Relaxed structures from a DFT study of Ru on Al's site in Al2O3 (R-3c)

They can include metastable forms and reference structures, such as a clean host or a free molecule. Learned potentials proposed many of the starting structures, and made any amorphous part.

A periodic cell (Al75O114Ru, charge +1, net moment 2 μB), relaxed in HSE06:
190
Lattice="4.7529 10.9763 -4.3267 7.1293 -9.6043 -4.3267 -11.8822 -1.372 -4.3267" pbc="T T T"
O -0.728 -1.484 -11.903
O 1.648 0.113 -11.903
O -0.921 1.373 -11.901
Al -0.002 -0.001 -11.063
Al 0 -2.746 -10.577
Al -2.378 1.373 -10.576
Al 2.376 1.372 -10.583
O -1.646 -5.373 -9.732
O -3.83 -4.117 -9.735
O 0.921 -4.115 -9.734
O -1.649 -2.855 -9.737
O 3.104 -2.856 -9.737
O -4.028 -1.261 -9.737
O 0.725 -1.26 -9.742
O 5.48 -1.261 -9.735
O -1.457 -0.001 -9.737
O 3.296 0.001 -9.737
O -4.027 1.26 -9.734
O 0.728 1.26 -9.738
O 5.479 1.259 -9.737
O -1.651 2.856 -9.736
O 3.103 2.855 -9.736
O -3.832 4.113 -9.733
O 0.922 4.117 -9.738
O -1.649 5.375 -9.733
Al -4.756 -5.485 -8.89
Al 0.002 -5.484 -8.889
Al -2.379 -1.375 -8.899
Al 2.374 -1.376 -8.913
Al 7.131 -1.372 -8.897
Al -4.751 2.744 -8.89
Al -0.004 2.746 -8.91
Al 4.754 2.746 -8.91
Al -2.372 6.854 -8.887
Al -4.754 -8.229 -8.404
Al -2.378 -4.117 -8.413
Al 2.373 -4.118 -8.414
Al -4.743 0.008 -8.411
Al -0.015 -0.003 -8.426
Al 4.759 -0.009 -8.422
Al 9.504 -0.001 -8.412
Al -2.378 4.118 -8.414
Al 2.378 4.128 -8.423
Al -4.753 8.231 -8.398
O -0.922 -9.606 -7.574
O -3.103 -8.345 -7.576
O -5.483 -6.749 -7.569
O -0.728 -6.749 -7.572
O -3.298 -5.488 -7.572
O 1.453 -5.487 -7.569
O -5.482 -4.23 -7.57
O -0.73 -4.229 -7.57
O 4.02 -4.224 -7.57
O -3.102 -2.634 -7.573
O 1.641 -2.634 -7.574
O 6.4 -2.63 -7.573
O -5.657 -1.378 -7.57
O -0.922 -1.371 -7.572
O 3.827 -1.374 -7.573
O 8.584 -1.371 -7.573
O -3.103 -0.112 -7.575
O 1.643 -0.122 -7.589
O 6.4 -0.112 -7.572
O -5.474 1.489 -7.567
O -0.73 1.488 -7.575
O 4.027 1.483 -7.579
O 8.779 1.483 -7.571
O -3.295 2.747 -7.571
O 6.21 2.739 -7.574
O 1.452 2.751 -7.583
O -5.479 4.005 -7.57
O -0.726 4.011 -7.573
O 4.024 3.999 -7.567
O 8.776 4.004 -7.57
O -7.857 5.599 -7.572
O -3.103 5.6 -7.57
O 1.65 5.602 -7.572
O -5.674 6.859 -7.571
O -0.921 6.863 -7.57
O -3.104 8.121 -7.572
Al 2.364 1.365 -6.844
Al -7.129 -6.861 -6.729
Al -2.377 -6.859 -6.735
Al 2.374 -6.859 -6.728
Al -4.744 -2.754 -6.728
Al -0.012 -2.748 -6.733
Al 4.755 -2.746 -6.732
Al 9.508 -2.735 -6.728
Al -7.109 1.405 -6.704
Al -2.382 1.372 -6.735
Al 7.138 1.365 -6.732
Al -4.753 5.489 -6.73
Al 0.002 5.5 -6.732
Al 4.751 5.49 -6.731
Al -2.374 9.604 -6.734
Al -2.387 -1.377 -6.259
Al 2.366 -1.408 -6.277
Al 7.137 -1.377 -6.256
Al 4.789 2.748 -6.275
Al -0.028 2.774 -6.271
Al 2.376 6.869 -6.255
Al 2.376 -9.602 -6.248
Al -4.754 -5.489 -6.249
Al 0 -5.486 -6.249
Al 4.741 -5.482 -6.247
Al -7.105 -1.38 -6.225
Al -9.508 2.757 -6.224
Al -4.744 2.75 -6.247
Al 7.129 6.846 -6.247
Al -2.376 6.859 -6.248
O 3.159 0.087 -5.45
O 0.872 1.348 -5.462
O 3.101 -8.119 -5.406
O 0.919 -6.858 -5.407
O 5.667 -6.861 -5.409
O -1.647 -5.599 -5.407
O 3.1 -5.599 -5.406
O 7.85 -5.598 -5.399
O -8.775 -4.012 -5.404
O -4.023 -4.006 -5.409
O 0.728 -3.999 -5.407
O 5.477 -4.006 -5.406
O -6.204 -2.751 -5.404
O -1.453 -2.738 -5.408
O 3.296 -2.744 -5.407
O -8.772 -1.484 -5.417
O -4.027 -1.486 -5.408
O 0.733 -1.474 -5.404
O 5.493 -1.496 -5.41
O -6.396 0.114 -5.399
O -1.67 0.109 -5.416
O -8.584 1.372 -5.414
O -3.833 1.375 -5.406
O 5.671 1.373 -5.406
O -6.399 2.638 -5.406
O -1.653 2.635 -5.407
O 3.093 2.661 -5.431
O -4.025 4.231 -5.406
O 0.73 4.226 -5.406
O 5.479 4.225 -5.407
O -1.454 5.488 -5.407
O 3.299 5.499 -5.411
O 0.729 6.748 -5.41
O 5.481 6.747 -5.407
O 3.105 8.348 -5.412
O 0.92 9.605 -5.409
Al 4.745 -8.23 -4.561
Al -2.376 -4.113 -4.57
Al 2.376 -4.118 -4.564
Al -9.505 0 -4.569
Al -4.748 0 -4.563
Al -0.065 -0.03 -4.578
Al 4.816 -0.028 -4.559
Al -2.381 4.121 -4.564
Al 2.367 4.182 -4.551
Al 4.751 8.23 -4.565
Al 2.377 -6.86 -4.087
Al 0.004 -2.754 -4.084
Al 4.753 -2.755 -4.086
Al -4.751 -2.743 -4.085
Al -7.127 1.371 -4.075
Al -2.388 1.381 -4.086
Ru 2.377 1.354 -4.143
Al -0.013 5.494 -4.084
Al 4.761 5.492 -4.084
O -0.719 1.252 -3.255
O 3.823 4.116 -3.251
O 1.646 -5.379 -3.243
O -0.921 -4.116 -3.246
O 3.829 -4.117 -3.242
O -3.103 -2.855 -3.247
O 1.651 -2.858 -3.24
O -5.479 -1.26 -3.244
O -0.727 -1.26 -3.244
O 4.031 -1.253 -3.248
O -3.296 0.003 -3.244
O 1.453 -0.039 -3.224
O -5.48 1.262 -3.241
O 4.105 1.273 -3.227
O -3.107 2.859 -3.242
O 1.609 2.915 -3.213
O -0.932 4.121 -3.242
O 1.643 5.391 -3.243
Al -2.386 -1.373 -2.403
Al 2.405 -1.414 -2.368
Al -0.039 2.751 -2.383
Al -0.024 -0.006 -1.893
O 0.924 -1.373 -1.081
O -1.659 -0.109 -1.079
O 0.727 1.481 -1.091

A periodic cell (Al75O114Ru, net moment 1 μB), relaxed in HSE06:
190
Lattice="4.7529 10.9763 -4.3267 7.1293 -9.6043 -4.3267 -11.8822 -1.372 -4.3267" pbc="T T T"
O -0.731 -1.485 -11.895
O 1.647 0.113 -11.901
O -0.921 1.374 -11.9
Al -0.001 -0.001 -11.061
Al 0.001 -2.745 -10.575
Al -2.377 1.373 -10.577
Al 2.376 1.372 -10.586
O -1.649 -5.373 -9.732
O -3.832 -4.111 -9.73
O 0.92 -4.117 -9.732
O -1.648 -2.854 -9.734
O 3.102 -2.857 -9.738
O -4.023 -1.26 -9.738
O 0.726 -1.261 -9.74
O 5.481 -1.26 -9.737
O -1.457 0 -9.737
O 3.297 0 -9.742
O -4.023 1.261 -9.734
O 0.727 1.26 -9.742
O 5.481 1.26 -9.74
O -1.65 2.858 -9.738
O 3.104 2.856 -9.742
O -3.831 4.115 -9.733
O 0.921 4.118 -9.74
O -1.65 5.377 -9.732
Al -4.758 -5.481 -8.887
Al 0 -5.487 -8.891
Al -2.377 -1.373 -8.893
Al 2.376 -1.373 -8.906
Al 7.129 -1.371 -8.893
Al -4.749 2.744 -8.89
Al -0.001 2.745 -8.906
Al 4.753 2.744 -8.906
Al -2.377 6.86 -8.891
Al -4.752 -8.226 -8.409
Al -2.377 -4.117 -8.412
Al 2.373 -4.117 -8.414
Al -4.749 0.001 -8.409
Al -0.008 0 -8.42
Al 4.756 -0.006 -8.42
Al 9.505 0.001 -8.412
Al -2.377 4.119 -8.414
Al 2.379 4.122 -8.42
Al -4.759 8.231 -8.409
O -0.922 -9.606 -7.574
O -3.103 -8.344 -7.574
O -5.484 -6.748 -7.565
O -0.727 -6.749 -7.573
O -3.298 -5.485 -7.568
O 1.455 -5.488 -7.571
O -5.483 -4.23 -7.569
O -0.728 -4.229 -7.571
O 4.018 -4.225 -7.57
O -3.098 -2.634 -7.57
O 1.642 -2.635 -7.574
O 6.4 -2.629 -7.572
O -5.645 -1.388 -7.573
O -0.921 -1.371 -7.572
O 3.83 -1.381 -7.585
O 8.582 -1.365 -7.57
O -3.102 -0.112 -7.572
O 1.647 -0.117 -7.591
O 6.4 -0.111 -7.572
O -5.465 1.492 -7.567
O -0.735 1.489 -7.585
O 4.03 1.485 -7.591
O 8.779 1.485 -7.571
O -3.292 2.748 -7.57
O 1.451 2.748 -7.591
O 6.213 2.74 -7.574
O -5.479 4.006 -7.57
O -0.727 4.011 -7.574
O 4.033 4.008 -7.585
O 8.777 4.004 -7.571
O -7.855 5.6 -7.569
O -3.105 5.6 -7.571
O 1.649 5.599 -7.572
O -5.674 6.857 -7.565
O -0.923 6.861 -7.571
O -3.106 8.12 -7.573
Al 2.376 1.372 -6.797
Al -7.131 -6.86 -6.729
Al -2.377 -6.859 -6.734
Al 2.376 -6.859 -6.729
Al -4.744 -2.751 -6.729
Al -0.008 -2.747 -6.729
Al 4.753 -2.743 -6.731
Al 9.506 -2.732 -6.729
Al -7.112 1.394 -6.717
Al -2.377 1.371 -6.731
Al 7.135 1.367 -6.729
Al -4.753 5.488 -6.729
Al 0.001 5.496 -6.729
Al 4.751 5.488 -6.731
Al -2.376 9.604 -6.734
Al 2.368 -1.398 -6.268
Al -0.019 2.764 -6.268
Al 4.779 2.75 -6.268
Al 2.376 -9.602 -6.249
Al -4.755 -5.489 -6.249
Al 0 -5.489 -6.25
Al 4.745 -5.482 -6.248
Al -7.113 -1.369 -6.236
Al -2.378 -1.373 -6.25
Al 7.13 -1.373 -6.25
Al -4.744 2.747 -6.248
Al -9.518 2.757 -6.236
Al -2.378 6.86 -6.25
Al 2.376 6.862 -6.25
Al 7.127 6.851 -6.248
O 3.151 0.071 -5.474
O 0.862 1.352 -5.474
O 3.115 2.694 -5.474
O 3.104 -8.12 -5.406
O 0.922 -6.861 -5.411
O 5.667 -6.858 -5.407
O -1.649 -5.599 -5.41
O 3.101 -5.6 -5.407
O 7.846 -5.588 -5.386
O -8.778 -4.011 -5.407
O -4.026 -4.006 -5.408
O 0.726 -4.007 -5.407
O 5.477 -4.003 -5.406
O 3.294 -2.751 -5.41
O -6.206 -2.746 -5.405
O -1.457 -2.747 -5.411
O -8.778 -1.486 -5.412
O -4.022 -1.486 -5.403
O 0.726 -1.487 -5.409
O 5.486 -1.489 -5.408
O -6.387 0.115 -5.386
O -1.657 0.11 -5.408
O -8.583 1.375 -5.412
O -3.829 1.374 -5.406
O 5.677 1.373 -5.409
O -6.397 2.637 -5.407
O -1.654 2.638 -5.41
O -4.025 4.23 -5.407
O 0.724 4.23 -5.409
O 5.487 4.229 -5.41
O -1.457 5.491 -5.407
O 3.299 5.496 -5.408
O 5.48 6.745 -5.406
O 0.725 6.751 -5.411
O 3.099 8.342 -5.403
O 0.919 9.605 -5.408
Al 4.752 -8.232 -4.564
Al -2.378 -4.116 -4.567
Al 2.373 -4.119 -4.563
Al -9.506 0 -4.576
Al -4.746 0 -4.56
Al -0.019 -0.017 -4.557
Al 4.776 -0.007 -4.556
Al -2.379 4.12 -4.564
Al 2.37 4.141 -4.556
Al 4.748 8.225 -4.56
Al 2.378 -6.862 -4.087
Al -4.754 -2.744 -4.086
Al -0.002 -2.749 -4.082
Al 4.75 -2.746 -4.087
Al -7.126 1.368 -4.082
Al -2.378 1.375 -4.087
Ru 2.376 1.372 -4.129
Al -0.004 5.492 -4.082
Al 4.755 5.488 -4.087
O 1.649 -5.384 -3.244
O -0.923 -4.119 -3.245
O 3.831 -4.118 -3.244
O -3.109 -2.861 -3.243
O 1.647 -2.873 -3.24
O -5.478 -1.262 -3.241
O -0.757 -1.278 -3.246
O 4.027 -1.259 -3.248
O 1.392 -0.103 -3.202
O -3.299 0.002 -3.242
O -5.479 1.263 -3.238
O -0.729 1.258 -3.248
O 4.146 1.258 -3.202
O -3.107 2.857 -3.244
O 1.59 2.962 -3.201
O -0.936 4.126 -3.24
O 3.829 4.118 -3.248
O 1.647 5.411 -3.246
Al -2.388 -1.377 -2.402
Al 2.386 -1.398 -2.39
Al -0.028 2.749 -2.39
Al -0.007 -0.016 -1.91
O 0.916 -1.386 -1.06
O -1.653 -0.113 -1.078
O 0.724 1.484 -1.085

A periodic cell (Al75O114Ru, charge -1), relaxed in HSE06:
190
Lattice="4.7529 10.9763 -4.3267 7.1293 -9.6043 -4.3267 -11.8822 -1.372 -4.3267" pbc="T T T"
O -0.726 -1.485 -11.898
O 1.641 0.104 -11.904
O -0.919 1.374 -11.899
Al -0.005 -0.001 -11.052
Al 0 -2.746 -10.577
Al 2.371 1.346 -10.601
Al -2.373 1.375 -10.57
O 3.177 2.776 -9.85
O 0.816 4.092 -9.85
O -1.649 -5.375 -9.749
O -3.833 -4.114 -9.742
O 0.925 -4.119 -9.742
O -1.65 -2.855 -9.74
O 3.104 -2.858 -9.735
O -4.025 -1.264 -9.733
O 0.726 -1.267 -9.734
O 5.478 -1.259 -9.733
O -1.458 -0.007 -9.739
O 3.295 -0.016 -9.743
O -4.017 1.256 -9.724
O 0.726 1.251 -9.739
O 5.484 1.256 -9.731
O -1.655 2.854 -9.731
O -3.83 4.117 -9.733
O -1.662 5.386 -9.743
Al -4.751 -5.49 -8.905
Al -0.003 -5.49 -8.905
Al -2.376 -1.374 -8.89
Al 2.374 -1.375 -8.891
Al 7.123 -1.363 -8.884
Al -4.742 2.744 -8.884
Al 0.021 2.752 -8.879
Al 4.735 2.758 -8.879
Al -2.378 6.863 -8.891
Ru 2.376 4.116 -8.5
Al -4.753 -8.228 -8.415
Al -2.373 -4.119 -8.415
Al 2.378 -4.118 -8.416
Al -4.755 -0.002 -8.412
Al -0.003 0.007 -8.406
Al 4.751 0.006 -8.417
Al 9.507 -0.001 -8.412
Al -2.37 4.114 -8.417
Al -4.756 8.231 -8.416
O -0.918 -9.63 -7.607
O -3.102 -8.351 -7.6
O -5.505 -6.74 -7.607
O -0.723 -6.743 -7.6
O -3.306 -5.487 -7.6
O 1.465 -5.491 -7.577
O -5.484 -4.218 -7.577
O -0.708 -4.212 -7.607
O 4.025 -4.227 -7.572
O -3.103 -2.636 -7.572
O 1.651 -2.639 -7.572
O 6.396 -2.632 -7.562
O -5.676 -1.373 -7.571
O -0.923 -1.373 -7.571
O 3.834 -1.374 -7.573
O 8.586 -1.366 -7.564
O -3.113 -0.121 -7.567
O 1.648 -0.133 -7.567
O 6.401 -0.116 -7.566
O -5.477 1.479 -7.564
O -0.775 1.457 -7.572
O 4.027 1.476 -7.572
O 8.79 1.481 -7.567
O -3.302 2.746 -7.566
O 6.254 2.717 -7.572
O -5.478 4.008 -7.562
O -0.735 4.006 -7.572
O 8.779 4.003 -7.571
O -7.855 5.599 -7.573
O -3.107 5.598 -7.573
O -5.673 6.859 -7.572
O -0.939 6.871 -7.567
O -3.112 8.121 -7.572
O 1.361 2.615 -7.511
O 4.184 3.987 -7.511
O 1.584 5.746 -7.511
Al -7.129 -6.862 -6.731
Al -2.377 -6.861 -6.727
Al 2.379 -6.864 -6.725
Al -4.752 -2.74 -6.725
Al -0.002 -2.744 -6.731
Al 4.751 -2.743 -6.73
Al 9.505 -2.744 -6.734
Al -7.129 1.371 -6.734
Al -2.389 1.364 -6.728
Al 2.38 1.363 -6.728
Al 7.141 1.365 -6.728
Al -4.751 5.488 -6.73
Al -0.011 5.489 -6.728
Al 4.758 5.496 -6.728
Al -2.376 9.605 -6.731
Al -4.774 -5.471 -6.274
Al 0.024 -5.48 -6.274
Al 4.753 -5.487 -6.25
Al -7.131 -1.372 -6.25
Al 2.373 -1.376 -6.251
Al -9.506 2.744 -6.265
Al -2.378 6.864 -6.251
Al 7.133 6.859 -6.251
Al 2.371 -9.603 -6.243
Al -2.376 -1.378 -6.243
Al 7.127 -1.374 -6.248
Al -4.754 2.746 -6.248
Al 0 2.721 -6.244
Al 4.771 2.755 -6.244
Al 2.356 6.871 -6.244
O -1.618 -5.497 -5.523
O 3.11 -8.119 -5.412
O 0.929 -6.857 -5.412
O 5.673 -6.862 -5.413
O 3.109 -5.599 -5.408
O 7.855 -5.601 -5.422
O -8.78 -4.004 -5.408
O -4.033 -4 -5.412
O 0.742 -3.999 -5.417
O 5.479 -3.999 -5.415
O -6.213 -2.74 -5.408
O -1.454 -2.739 -5.405
O 3.299 -2.743 -5.408
O -8.783 -1.487 -5.415
O -4.03 -1.479 -5.412
O 0.727 -1.486 -5.406
O 5.479 -1.481 -5.406
O -6.4 0.112 -5.413
O -1.658 0.106 -5.397
O 3.104 0.104 -5.407
O 0.91 1.35 -5.371
O -8.584 1.371 -5.422
O -3.836 1.373 -5.406
O 5.678 1.371 -5.403
O -6.4 2.632 -5.415
O -1.652 2.629 -5.403
O 3.106 2.624 -5.407
O -4.022 4.227 -5.406
O 0.719 4.23 -5.407
O 5.504 4.229 -5.371
O -1.462 5.491 -5.407
O 3.303 5.493 -5.407
O 0.713 6.768 -5.371
O 5.486 6.752 -5.407
O 3.102 8.348 -5.403
O 0.92 9.614 -5.397
Al 4.753 -8.231 -4.563
Al -2.381 -4.139 -4.552
Al 2.379 -4.117 -4.564
Al -9.506 0.003 -4.578
Al -4.756 -0.001 -4.563
Al -0.006 -0.01 -4.557
Al 4.75 0.002 -4.566
Al -2.374 4.116 -4.566
Al 2.376 4.116 -4.592
Al 4.751 8.229 -4.566
Al 2.371 -6.866 -4.08
Al -4.746 -2.746 -4.08
Al -0.005 -2.749 -4.09
Al 4.753 -2.742 -4.089
Al -7.134 1.37 -4.089
Al -2.377 1.374 -4.085
Al 2.368 1.37 -4.088
Al 0.002 5.496 -4.088
Al 4.758 5.481 -4.088
O 1.667 -5.367 -3.24
O -0.916 -4.111 -3.245
O 3.835 -4.111 -3.246
O 1.648 -2.853 -3.246
O -3.104 -2.803 -3.245
O -5.481 -1.259 -3.245
O -0.724 -1.259 -3.24
O 4.024 -1.261 -3.245
O -3.302 0.011 -3.24
O 1.456 -0.005 -3.235
O -5.484 1.261 -3.246
O -0.734 1.258 -3.238
O 4.023 1.258 -3.246
O -3.105 2.857 -3.245
O 1.646 2.856 -3.248
O -0.923 4.118 -3.246
O 3.831 4.114 -3.248
O 1.65 5.377 -3.248
Al -2.377 -1.358 -2.402
Al 2.375 -1.375 -2.404
Al -0.001 2.743 -2.407
Al 0.002 -0.001 -1.922
O 0.918 -1.375 -1.079
O -1.647 -0.11 -1.079
O 0.726 1.481 -1.088

A periodic cell (Al75O114Ru, charge +1, net moment 2 μB), relaxed in DD-r2SCAN (32.2% exact exchange):
190
Lattice="4.7188 10.8976 -4.2966 7.0782 -9.5354 -4.2966 -11.797 -1.3622 -4.2966" pbc="T T T"
O -0.723 -1.473 -11.82
O 1.636 0.111 -11.82
O -0.914 1.362 -11.818
Al -0.002 -0.002 -10.985
Al 0 -2.726 -10.504
Al -2.361 1.363 -10.503
Al 2.359 1.362 -10.51
O -1.634 -5.336 -9.665
O -3.803 -4.088 -9.667
O 0.914 -4.086 -9.666
O -1.636 -2.834 -9.669
O 3.082 -2.835 -9.669
O -3.998 -1.253 -9.669
O 0.72 -1.252 -9.674
O 5.441 -1.253 -9.667
O -1.448 -0.001 -9.669
O 3.272 0.001 -9.669
O -3.998 1.251 -9.666
O 0.723 1.252 -9.67
O 5.44 1.25 -9.669
O -1.639 2.834 -9.668
O 3.081 2.834 -9.668
O -3.805 4.083 -9.665
O 0.914 4.087 -9.67
O -1.637 5.337 -9.665
Al -4.722 -5.445 -8.827
Al 0.002 -5.445 -8.826
Al -2.362 -1.365 -8.836
Al 2.357 -1.366 -8.85
Al 7.08 -1.362 -8.834
Al -4.717 2.724 -8.827
Al -0.004 2.726 -8.847
Al 4.72 2.726 -8.847
Al -2.355 6.805 -8.824
Al -2.361 -4.088 -8.355
Al 2.356 -4.089 -8.356
Al -4.709 0.008 -8.353
Al -0.015 -0.003 -8.368
Al 4.726 -0.009 -8.364
Al 9.436 -0.001 -8.354
Al -2.361 4.088 -8.356
Al 2.361 4.098 -8.365
Al -4.72 -8.17 -8.346
Al -4.72 8.172 -8.341
O -0.915 -9.537 -7.521
O -3.081 -8.285 -7.522
O -5.444 -6.701 -7.515
O -0.723 -6.702 -7.519
O -3.274 -5.449 -7.519
O 1.444 -5.448 -7.516
O -5.444 -4.199 -7.517
O -0.725 -4.198 -7.517
O 3.99 -4.193 -7.517
O -3.08 -2.616 -7.52
O 1.629 -2.616 -7.521
O 6.354 -2.612 -7.521
O -5.614 -1.369 -7.517
O -0.915 -1.362 -7.519
O 3.801 -1.364 -7.52
O 8.523 -1.361 -7.52
O -3.081 -0.111 -7.522
O 1.631 -0.121 -7.536
O 6.354 -0.111 -7.519
O -5.435 1.477 -7.514
O -0.725 1.476 -7.522
O 3.998 1.471 -7.527
O 8.716 1.472 -7.518
O -3.27 2.727 -7.518
O 1.442 2.731 -7.53
O 6.166 2.719 -7.521
O -5.441 3.976 -7.517
O -0.722 3.982 -7.52
O 3.994 3.97 -7.514
O 8.713 3.976 -7.517
O -7.801 5.558 -7.519
O -3.082 5.559 -7.517
O 1.637 5.56 -7.519
O -5.633 6.809 -7.518
O -0.914 6.813 -7.518
O -3.082 8.064 -7.519
Al 2.348 1.355 -6.797
Al -7.078 -6.813 -6.681
Al -2.36 -6.81 -6.687
Al 2.357 -6.81 -6.68
Al -4.71 -2.735 -6.68
Al -0.011 -2.728 -6.685
Al 4.721 -2.727 -6.684
Al 9.44 -2.716 -6.68
Al -7.057 1.395 -6.656
Al -2.365 1.362 -6.687
Al 7.087 1.355 -6.684
Al -4.718 5.449 -6.682
Al 0.002 5.46 -6.684
Al 4.717 5.451 -6.683
Al -2.357 9.535 -6.686
Al 2.359 -9.534 -6.205
Al -4.72 -5.45 -6.206
Al 0 -5.447 -6.206
Al 4.707 -5.443 -6.204
Al -7.055 -1.37 -6.182
Al -2.37 -1.368 -6.216
Al 2.35 -1.398 -6.233
Al 7.086 -1.368 -6.213
Al -9.441 2.737 -6.181
Al -4.71 2.73 -6.204
Al 4.754 2.728 -6.231
Al -0.028 2.753 -6.228
Al -2.36 6.81 -6.206
Al 2.359 6.819 -6.212
Al 7.077 6.796 -6.204
O 3.079 -8.062 -5.368
O 0.912 -6.809 -5.369
O 5.625 -6.812 -5.371
O -1.635 -5.558 -5.37
O 3.078 -5.558 -5.368
O 7.793 -5.557 -5.361
O -8.712 -3.984 -5.366
O -3.994 -3.978 -5.371
O 0.723 -3.972 -5.369
O 5.438 -3.978 -5.368
O -6.161 -2.732 -5.367
O -1.443 -2.719 -5.37
O 3.272 -2.725 -5.369
O -8.709 -1.473 -5.38
O -3.998 -1.475 -5.37
O 0.728 -1.463 -5.366
O 5.454 -1.486 -5.373
O -6.349 0.113 -5.36
O -1.658 0.107 -5.378
O 3.137 0.086 -5.412
O 0.865 1.338 -5.421
O -8.523 1.361 -5.377
O -3.806 1.365 -5.368
O 5.63 1.362 -5.369
O -6.352 2.619 -5.368
O -1.641 2.616 -5.369
O 3.071 2.642 -5.392
O -3.996 4.2 -5.368
O 0.725 4.194 -5.368
O 5.44 4.194 -5.369
O -1.445 5.449 -5.37
O 3.275 5.46 -5.373
O 0.724 6.7 -5.372
O 5.442 6.698 -5.369
O 3.083 8.287 -5.373
O 0.912 9.535 -5.371
Al 4.711 -8.171 -4.528
Al -2.359 -4.084 -4.537
Al 2.359 -4.089 -4.531
Al -9.437 0 -4.535
Al -4.714 0 -4.53
Al -0.066 -0.033 -4.545
Al 4.784 -0.03 -4.527
Al -2.364 4.091 -4.531
Al 2.349 4.154 -4.519
Al 4.717 8.17 -4.532
Al 2.36 -6.811 -4.059
Al -4.718 -2.724 -4.057
Al 0.004 -2.735 -4.056
Al 4.719 -2.736 -4.058
Ru 2.36 1.343 -4.11
Al -2.371 1.371 -4.058
Al -0.013 5.454 -4.056
Al 4.727 5.452 -4.056
Al -7.075 1.36 -4.047
O 1.634 -5.342 -3.22
O -0.914 -4.087 -3.223
O 3.802 -4.088 -3.219
O -3.081 -2.834 -3.224
O 1.639 -2.838 -3.217
O -5.44 -1.252 -3.221
O -0.724 -1.253 -3.222
O 4.001 -1.244 -3.226
O -3.271 0.003 -3.221
O 1.439 -0.044 -3.2
O -0.714 1.244 -3.232
O -5.441 1.253 -3.217
O 4.079 1.263 -3.202
O -3.085 2.837 -3.219
O 1.595 2.897 -3.191
O -0.925 4.092 -3.219
O 3.796 4.085 -3.228
O 1.631 5.354 -3.221
Al -2.369 -1.364 -2.385
Al 2.386 -1.405 -2.35
Al -0.04 2.732 -2.365
Al -0.023 -0.007 -1.881
O 0.916 -1.364 -1.072
O -1.646 -0.108 -1.071
O 0.722 1.469 -1.083
